Relaxed surfaces of TeSeO4 (Pmc21)

Miller indices refer to the conventional cell with roughly a = 5.3 Å, b = 4.5 Å, c = 7.6 Å. A slab's termination, or an adsorbate's site, needn't be the most stable one. Unless it was free, the lattice is the bulk crystal's, which may come from another functional.

A (100) slab (24 O, 6 Se and 6 Te atoms), relaxed in r2SCAN:
36
Lattice="4.5487 0 0 0 7.4962 0 0 0 30.0693" pbc="T T F"
Se 3.453 2.527 7.83
O 1.867 2.957 7.98
O 1.464 7.431 8.177
O 4.161 4.027 8.514
O 3.883 1.66 9.253
Te 0.203 6.961 9.345
Te 0.799 3.533 10.009
O 1.285 5.359 10.053
O 0.927 0.349 11.004
O 3.72 3.914 11.129
Se 1.303 6.85 12.441
Se 3.326 3.018 12.621
O 1.715 3.393 12.622
O 2.902 7.198 12.591
O 0.721 0.548 13.62
O 3.866 4.277 13.724
Te 3.863 0.125 14.947
O 3.389 1.895 14.997
Te 0.686 3.873 15.123
O 1.159 5.643 15.072
O 0.683 0.529 16.345
O 3.828 4.296 16.45
Se 1.223 6.766 17.449
O 2.834 7.141 17.447
O 1.646 3.45 17.478
Se 3.246 3.102 17.629
O 0.829 0.165 18.941
O 3.622 4.097 19.065
O 3.264 1.611 20.017
Te 3.75 7.281 20.06
Te 4.346 3.213 20.724
O 0.665 5.408 20.816
O 0.388 0.278 21.555
O 3.085 3.683 21.892
O 2.682 6.705 22.089
Se 1.096 6.276 22.239

A (100) slab (24 O, 6 Se and 6 Te atoms), relaxed in r2SCAN with the first 12 atoms held:
36
Lattice="4.5487 0 0 0 7.4962 0 0 0 28.7118" pbc="T T F"
O 0.865 0.305 12.4
O 3.684 4.053 12.4
Se 3.21 2.912 13.677
O 1.6 3.239 13.677
Se 1.338 6.66 13.677
O 2.949 6.987 13.677
O 0.865 0.305 14.955
O 3.684 4.053 14.955
O 3.598 1.701 16.312
Te 0.5 3.652 16.312
O 0.951 5.449 16.312
Te 4.049 7.4 16.312
O 1.935 0.612 7.1
O 2.613 4.36 7.1
Se 2.498 3.219 8.213
Se 2.05 6.968 8.213
O 0.805 3.392 8.75
O 3.743 7.14 8.75
O 1.512 0.37 9.798
O 3.036 4.118 9.798
Te 0.122 3.668 10.66
Te 4.427 7.416 10.66
O 3.957 1.776 10.827
O 0.592 5.524 10.827
O 0.764 0.254 17.81
O 3.784 4.002 17.81
Se 3.25 2.664 18.827
Se 1.298 6.412 18.827
O 1.666 3.052 18.881
O 2.883 6.8 18.881
O 3.718 3.447 20.423
O 0.831 7.195 20.423
Te 0.523 2.749 21.662
Te 4.026 6.497 21.662
O 4.064 1.379 22.408
O 0.485 5.127 22.408

A (110) slab (32 O, 8 Se and 8 Te atoms), relaxed in r2SCAN with the first 22 atoms held:
48
Lattice="6.9614 0 0 0 7.4962 0 0 0 27.674" pbc="T T F"
Se 1.12 0.837 11.407
O 4.61 5.795 11.396
O 0.949 4.257 11.605
Te 4.316 0.096 11.737
O 2.396 7.191 11.883
O 5.582 3.443 12.347
Te 3.663 3.844 12.494
O 0.068 0.509 12.626
O 3.368 2.047 12.835
Se 6.858 4.585 12.824
O 4.451 7.191 13.657
O 0.555 3.443 14.017
O 1.638 5.795 14.839
Se 5.109 0.837 14.85
O 4.938 4.257 15.048
Te 1.344 0.096 15.18
O 6.385 7.191 15.327
O 2.61 3.443 15.791
Te 0.69 3.844 15.937
O 4.057 0.509 16.069
O 0.396 2.047 16.278
Se 3.886 4.585 16.267
O 6.585 3.39 6.752
O 0.912 5.807 7.831
O 5.669 7.33 7.824
Se 4.627 1.353 8.112
O 3.885 3.913 8.15
Te 0.573 0.084 8.209
Te 6.61 4.042 8.402
O 1.457 3.29 8.903
O 3.539 0.681 9.147
O 5.91 2.018 9.095
Se 2.816 4.369 9.306
O 0.439 7.24 10.127
O 3.444 3.353 10.609
O 1.562 7.101 17.065
O 4.567 3.492 17.547
Se 2.19 0.621 18.368
O 1.467 4.43 18.527
O 6.058 5.767 18.579
O 3.549 7.038 18.771
Te 5.358 0.294 19.272
O 1.121 0.165 19.524
Te 4.433 3.832 19.465
Se 0.38 5.101 19.562
O 4.094 2.058 19.843
O 6.298 3.582 19.85
O 5.382 7.138 20.922

A (210) slab (40 O, 10 Se and 10 Te atoms), relaxed in r2SCAN with the first 23 atoms held:
60
Lattice="7.4962 0 0 0 10.5135 0 0 0 25.73" pbc="T T F"
O 3.443 3.868 10.823
Se 0.837 6.415 10.822
O 3.443 9.084 10.892
O 4.257 6.641 10.953
O 0.509 7.808 11.629
O 7.191 5.365 11.69
O 7.191 0.068 11.759
Se 4.585 8.035 11.76
O 5.795 3.113 11.954
Te 0.096 3.504 12.18
Te 3.844 4.368 12.681
O 2.047 4.759 12.907
O 3.443 7.804 13.103
Se 0.837 10.351 13.102
O 4.257 0.064 13.233
O 3.443 2.507 13.172
O 0.509 1.231 13.909
Se 4.585 1.457 14.04
O 7.191 4.004 14.039
O 7.191 9.301 13.97
O 5.795 7.05 14.234
Te 0.096 7.44 14.46
Te 3.844 8.304 14.961
O 5.486 6.984 7.221
O 2.378 7.111 7.278
Te 7.469 7.162 7.437
O 0.077 8.942 7.754
Te 3.876 7.175 8.342
O 3.537 9.989 8.293
O 3.701 5.198 8.529
O 4.16 2.656 8.666
Se 1.306 2.04 8.927
O 7.28 1.012 9.031
O 7.297 6.62 9.35
Se 4.609 3.994 9.485
O 0.718 3.399 9.625
Te 4.119 0.166 9.845
O 5.8 9.383 9.808
Te 0.118 9.829 9.905
O 2.063 1.08 10.175
Se 0.819 3.933 15.392
O 4.169 4.013 15.431
O 3.519 1.273 15.479
O 2.015 8.785 15.543
O 3.4 6.553 15.57
O 0.524 5.447 15.962
O 7.188 2.983 16.381
Se 4.684 5.369 16.35
O 7.328 7.931 16.354
O 5.91 0.244 16.694
Te 3.931 2.279 17.136
Te 0.425 1.295 17.241
Se 1.391 8.094 17.198
O 4.325 8.644 17.25
O 2.143 2.601 17.484
O 4.009 5.012 17.783
Se 5.118 9.934 17.976
O 3.754 0.549 18.136
O 1.081 9.364 18.132
O 7.212 1.604 18.836
